Relaxed structures: P63/mmc Co(0001) on P-3m1 Ge2Sb2Te5(0001)

3 cells of Co(0001) on 1 of Ge2Sb2Te5(0001), with [01-10] along [11-20]; the film is strained by −0.7% and −0.7% in the plane and +0.7% along its normal. The learned potential PET-MAD placed the film on the substrate, for up to three pairs of terminations. DFT then relaxed up to 6 Å on each side of the interface, with the rest of the substrate held and the rest of the film rigid, and the same atoms of each slab alone.

The interface (Co18Ge4Sb4Te10), relaxed in r2SCAN+rVV10:
36
Lattice="4.2433 0 0 -2.1216 3.6748 0 0 0 57.6" pbc="T T F"
Te 2.125 1.227 6.904
Sb 0.006 0.004 8.61
Te 0.002 2.452 10.626
Ge 2.122 1.225 12.285
Te 0 0 14.004
Ge 0 2.45 15.723
Te 2.122 1.225 17.382
Sb 0 0 19.411
Te 0 2.45 21.114
Te 2.122 1.225 24.224
Sb 0 0 25.927
Te 0 2.45 27.956
Ge 2.122 1.225 29.616
Te 0 0 31.334
Ge 0 2.45 33.053
Te 2.134 1.218 34.701
Sb 4.227 0.008 36.641
Te 0.009 2.448 38.474
Co 1.411 0.009 40.694
Co 3.526 1.214 40.695
Co 1.426 2.444 40.695
Co 2.119 1.222 42.635
Co -0.002 2.447 42.621
Co 2.12 3.671 42.634
Co 3.534 1.221 44.693
Co 1.411 2.445 44.692
Co -0.71 3.669 44.691
Co 0 0.002 46.66
Co 2.122 1.227 46.66
Co 0 2.452 46.66
Co 1.415 0.002 48.676
Co -0.707 1.227 48.676
Co 1.415 2.452 48.676
Co 0 0.002 50.692
Co 2.122 1.227 50.692
Co 0 2.452 50.692

The strained slab of P63/mmc Co(0001) alone (Co18), relaxed in r2SCAN+rVV10:
18
Lattice="4.2433 0 0 -2.1216 3.6748 0 0 0 24" pbc="T T F"
Co 3.533 1.222 7.022
Co 1.411 2.447 7.022
Co -0.711 3.672 7.022
Co 4.241 0 8.955
Co 2.12 1.225 8.955
Co -0.002 2.45 8.955
Co 3.532 1.22 11.029
Co 1.41 2.445 11.029
Co -0.712 3.67 11.029
Co 2.119 1.224 13.008
Co -0.002 2.449 13.008
Co 2.119 3.674 13.008
Co 3.534 1.224 15.024
Co 1.412 2.449 15.024
Co -0.71 3.674 15.024
Co 2.119 1.224 17.04
Co -0.002 2.449 17.04
Co 2.119 3.674 17.04
